Relaxed crystal structures

CaMg2AlN3 (P63/mmc), relaxed in r2SCAN:
{"group": "P6_3/mmc", "cell": {"a": 3.396, "c": 17.177}, "sites": [["Ca", "2a", 0, 0, 0], ["Mg", "4f", "2/3", "1/3", 0.1285], ["Al", "2c", "1/3", "2/3", 0.25], ["N", "4f", "1/3", "2/3", 0.0951], ["N", "2d", "2/3", "1/3", 0.25]]}

CaMg2AlN3 (P63mc), relaxed in r2SCAN:
{"group": "P6_3mc", "cell": {"a": 3.401, "c": 17.304}, "sites": [["Ca", "2a", 0, 0, 0], ["N", "2b", "1/3", "2/3", 0.1087], ["Al", "2b", "2/3", "1/3", 0.1439], ["N", "2b", "2/3", "1/3", 0.2502], ["Mg", "2b", "1/3", "2/3", 0.2573], ["Mg", "2b", "2/3", "1/3", 0.3724], ["N", "2b", "1/3", "2/3", 0.418]]}

CaMgBeN2 (P21/c), relaxed in r2SCAN:
{"group": "P2_1/c", "cell": {"a": 5.679, "b": 6.461, "c": 6.456, "beta": 96.24}, "sites": [["Ca", "4e", -0.0135, 0.878, 0.7409], ["Be", "4e", 0.3831, 0.8735, 0.0067], ["Mg", "4e", 0.397, 0.3881, 0.1251], ["N", "4e", 0.6952, 0.8846, 0.0659], ["N", "4e", 0.7452, 0.3532, 0.0434]]}

Mg2BeN2 (P21/c), relaxed in r2SCAN:
{"group": "P2_1/c", "cell": {"a": 5.392, "b": 6.019, "c": 6.693, "beta": 101.72}, "sites": [["Mg", "4e", 0.0086, 0.8461, 0.6942], ["Be", "4e", 0.3646, 0.879, 0.0013], ["Mg", "4e", 0.3923, 0.3811, 0.118], ["N", "4e", 0.6915, 0.8753, 0.0997], ["N", "4e", 0.7792, 0.3565, 0.0632]]}

Li2CaMgN2 (I-42d), relaxed in r2SCAN:
{"group": "I-42d", "cell": {"a": 5.249, "c": 10.5}, "sites": [["Ca", "4a", 0, 0, 0], ["Mg", "4b", 0, 0, 0.5], ["Li", "8c", 0, 0, 0.2636], ["N", "8d", 0.2816, 0.25, 0.125]]}

Li2CaMgN2 (P21/m), relaxed in r2SCAN:
{"group": "P2_1/m", "cell": {"a": 7.851, "b": 3.528, "c": 5.29, "beta": 93.86}, "sites": [["Ca", "2e", 0.3384, 0.25, 0.026], ["Mg", "2e", 0.856, 0.25, 0.4659], ["Li", "2e", 0.4205, 0.25, 0.5471], ["Li", "2e", 0.9564, 0.25, 0.9084], ["N", "2e", 0.6117, 0.25, 0.2689], ["N", "2e", 0.0889, 0.25, 0.2695]]}

Li3CaSiN3 (C2/m), relaxed in r2SCAN:
{"group": "C2/m", "cell": {"a": 5.768, "b": 9.815, "c": 5.754, "beta": 94.72}, "sites": [["Li", "4i", 0.9274, 0, 0.164], ["Ca", "4g", 0, 0.3175, 0], ["Si", "4i", 0.3208, 0, 0.3643], ["Li", "8j", 0.3343, 0.3204, 0.3851], ["N", "4i", 0.6269, 0, 0.3178], ["N", "8j", 0.1754, 0.1452, 0.2602]]}

Li3CaSiN3 (P-1), relaxed in r2SCAN:
{"group": "P-1", "cell": {"a": 5.702, "b": 5.698, "c": 6.566, "alpha": 65.31, "beta": 112.56, "gamma": 119.98}, "sites": [["Li", "2i", 0.1436, 0.9792, 0.677], ["Ca", "2i", 0.3305, 0.6482, 0.5096], ["Si", "2i", 0.7884, 0.8761, 0.8677], ["Li", "2i", 0.5181, 0.2325, 0.8904], ["Li", "2i", 0.117, 0.5363, 0.8759], ["N", "2i", 0.0893, 0.2051, 0.818], ["N", "2i", 0.4791, 0.9132, 0.7777], ["N", "2i", 0.783, 0.6454, 0.7522]]}

Li4Ca3Si2N6 (P-1), relaxed in PBEsol:
{"group": "P-1", "cell": {"a": 5.768, "b": 5.757, "c": 6.553, "alpha": 65.68, "beta": 116.86, "gamma": 119.09}, "sites": [["Ca", "1b", 0, 0, 0.5], ["Ca", "2i", 0.3252, 0.6602, 0.4844], ["Si", "2i", 0.7769, 0.8616, 0.8725], ["Li", "2i", 0.4693, 0.2021, 0.8773], ["Li", "2i", 0.1344, 0.5643, 0.8826], ["N", "2i", 0.0647, 0.1909, 0.8097], ["N", "2i", 0.46, 0.9079, 0.7661], ["N", "2i", 0.7552, 0.6187, 0.7615]]}
